Relaxed structures from a DFT study of 3-hexyne adsorbed on amorphous Al2O3 with 7.2 OH per nm²

They can include metastable forms and reference structures, such as a clean host or a free molecule. Learned potentials proposed many of the starting structures, and made any amorphous part.

A slab (Al72H28O122), relaxed in r2SCAN+rVV10 with the first 104 atoms held:
222
Lattice="14.9465 0 0 -0.4733 14.8365 0 0 0 29" pbc="T T F"
H 10.179 3.767 5
H 2.469 11.185 5
H 1.038 0.044 5.199
H 8.275 7.462 5.199
H 3.041 3.541 5.731
H 10.277 10.959 5.731
O 0.355 0.411 5.761
O 10.582 3.503 5.829
O 7.592 7.829 5.761
O 2.872 10.921 5.829
H 12.92 3.476 6.071
H 5.21 10.895 6.071
O 3.419 3.941 6.52
O 10.655 11.36 6.52
H 5.532 0.909 6.611
H 12.769 8.327 6.611
O 12.959 4.206 6.703
H 6.51 6.627 6.696
O 5.249 11.624 6.703
H 13.746 14.045 6.696
O 0.907 3.279 6.923
O 9.609 5.759 6.856
O 8.144 10.697 6.923
O 1.899 13.177 6.856
O 2.869 1.349 7.008
O 5.553 1.782 7.013
O 10.105 8.767 7.008
O 12.79 9.2 7.013
O 9.796 0.95 7.106
Al 0.861 1.464 7.097
Al 9.611 2.621 7.104
O 7.967 3.343 7.13
Al 11.228 4.802 7.081
O 2.086 8.368 7.106
Al 8.097 8.883 7.097
Al 1.901 10.039 7.104
O 0.257 10.761 7.13
Al 3.518 12.22 7.081
O 6.423 5.827 7.281
O 13.659 13.245 7.281
Al 8.091 5.105 7.485
Al 0.382 12.523 7.485
Al 4.02 2.601 7.626
O 11.853 6.381 7.639
Al 11.257 10.019 7.626
O 4.143 13.8 7.639
O 14.057 1.818 7.656
O 6.348 9.236 7.656
Al 2.06 4.405 7.78
Al 10.14 7.227 7.85
Al 9.296 11.824 7.78
Al 2.43 14.646 7.85
Al 14.329 3.701 7.858
Al 6.62 11.12 7.858
O 3.364 5.818 8.201
O 10.601 13.236 8.201
Al 6.812 2.434 8.336
O 10.482 3.667 8.326
Al 14.049 9.853 8.336
O 2.772 11.086 8.326
Al 10.332 0.011 8.432
O 1.192 0.202 8.424
Al 2.622 7.429 8.432
O 8.428 7.62 8.424
O 5.396 3.583 8.509
O 0.506 5.039 8.528
Al 5.085 5.312 8.5
O 12.633 11.001 8.509
O 7.743 12.458 8.528
Al 12.322 12.73 8.5
O 2.82 3.28 8.972
O 10.057 10.698 8.972
Al 12.64 7.015 9.114
Al 4.93 14.433 9.114
O 6.635 0.832 9.174
Al 13.199 1.683 9.16
O 8.344 5.219 9.245
O 13.872 8.251 9.174
Al 5.489 9.102 9.16
O 0.634 12.637 9.245
O 11.574 0.961 9.329
O 3.864 8.38 9.329
O 13.266 3.426 9.36
O 5.556 10.844 9.36
O 3.74 0.205 9.503
O 10.977 7.623 9.503
O 8.234 2.634 9.619
O 0.524 10.053 9.619
Al 7.493 6.851 9.739
O 1.411 7.275 9.674
Al -0.216 14.27 9.739
O 8.648 14.694 9.674
Al 9.451 3.925 9.782
Al 1.741 11.344 9.782
O 5.783 6.028 9.955
O 13.02 13.446 9.955
O 13.334 5.786 10.122
O 5.624 13.205 10.122
Al 0.323 5.853 10.183
Al 7.559 13.271 10.183
O 14.385 0.993 10.252
O 6.675 8.411 10.252
Al 7.978 1.094 10.604
Al 0.268 8.512 10.604
Al 2.661 3.551 10.644
Al 12.508 4.332 10.697
Al 9.873 10.917 10.673
Al 4.81 11.746 10.7
O 10.699 4.44 10.97
O 3.005 11.879 10.953
Al 2.943 0.409 11.089
Al 11.039 0.943 11.057
Al 10.103 7.82 11.059
Al 3.365 8.345 11.091
O 1.119 4.368 11.195
O 8.603 6.823 11.207
O 8.371 11.862 11.18
O 0.909 14.358 11.208
O 9.594 9.416 11.418
O 3.999 4.338 11.509
O 9.54 1.7 11.582
O 2.822 2.097 11.583
O 0.143 6.925 11.615
O 1.859 9.123 11.566
O 11.229 11.689 11.575
O 7.374 14.355 11.619
O 12.359 2.042 11.676
Al 5.186 5.754 11.69
O 4.689 9.453 11.684
Al 12.412 13.158 11.695
O 6.624 1.697 11.766
O 13.892 9.135 11.802
Al 13.955 1.24 11.891
Al 6.306 8.665 11.902
O 10.959 14.352 11.991
O 3.723 6.918 12.071
O 11.345 7.343 12.187
O 3.668 14.594 12.183
O 13.913 12.207 12.297
O 6.624 4.757 12.357
O 12.685 4.512 12.509
O 6.236 7.07 12.536
O 5.012 11.949 12.51
O 13.462 14.494 12.541
Al 7.811 6.264 12.717
Al 0.112 13.712 12.704
Al 5.431 0.768 12.783
Al 6.633 3.095 12.847
Al 10.807 4.784 12.827
Al 12.628 8.297 12.818
Al 13.919 10.563 12.837
Al 7.983 11.254 12.829
Al 3.152 12.298 12.806
Al 0.673 3.849 12.876
O 14.481 2.501 12.981
Al 3.665 3.424 13.048
O 6.832 9.927 12.98
Al 9.466 2.027 13.324
Al 0.317 6.905 13.319
Al 1.796 9.487 13.307
Al 11.043 11.185 13.312
O 1.426 12.605 13.347
Al 7.598 14.269 13.31
O 9.09 5.123 13.369
O 5.048 2.431 13.51
Al 12.569 2.779 13.475
O 12.331 9.981 13.545
Al 4.868 10.202 13.46
O 3.112 10.605 13.534
O 10.8 3.115 13.569
H 8.666 4.233 13.702
H 1.006 11.678 13.663
O 8.055 2.875 13.826
O 2.042 3.124 13.792
O 0.088 5.221 13.791
O 0.408 10.391 13.801
O 9.4 10.616 13.757
O 7.38 12.601 13.799
Al 10.803 14.405 13.833
O 1.322 0.047 13.918
O 9.542 0.294 13.893
O 3.942 5.075 13.921
Al 3.493 6.978 13.932
O 13.599 7.241 13.912
O 8.582 7.462 13.906
O 1.774 7.764 13.879
O 5.943 14.621 13.919
O 11.333 12.744 14.019
Al 13.149 5.455 14.06
Al 5.478 12.838 14.092
O 12.333 1.061 14.236
O 4.591 8.512 14.191
O 11.374 5.739 14.291
O 3.704 13.173 14.351
Al 1.518 1.634 14.644
Al 8.851 9.091 14.551
Al 9.888 6.548 14.836
Al 2.156 13.923 14.845
H 12.993 0.87 14.916
O 13.102 3.813 14.938
H 3.965 5.026 14.893
O 5.438 11.197 14.945
H 4.824 8.423 15.123
O 10.359 8.322 15.254
H 6.266 10.821 15.31
O 3.015 0.877 15.363
H 13.896 3.434 15.363
O 3.553 6.684 15.699
O 0.274 2.125 15.762
O 7.725 9.666 15.752
H 10.945 8.621 15.948
H 10.757 13.257 15.916
O 10.618 14.219 15.909
H 3.661 1.187 15.997
O 9.24 5.936 16.303
H 2.922 7.129 16.263
O 1.46 13.276 16.276
H 9.738 14.4 16.255
H 7.5 9.063 16.463
H 1.577 12.352 16.494
H 0.265 1.732 16.636
H 9.42 5.041 16.583

The free adsorbate (C6H10), relaxed in r2SCAN+rVV10:
16
C6H10
C -2.325 -0.773 1.18
C -2.071 0.522 0.404
C -0.704 0.631 -0.077
C 0.435 0.701 -0.466
C 1.811 0.76 -0.929
C 2.589 -0.529 -0.647
H -2.132 -1.642 0.552
H -3.361 -0.817 1.521
H -1.672 -0.835 2.05
H -2.299 1.383 1.041
H -2.759 0.583 -0.445
H 1.822 0.967 -2.004
H 2.317 1.606 -0.453
H 2.619 -0.734 0.423
H 3.614 -0.444 -1.012
H 2.117 -1.379 -1.139
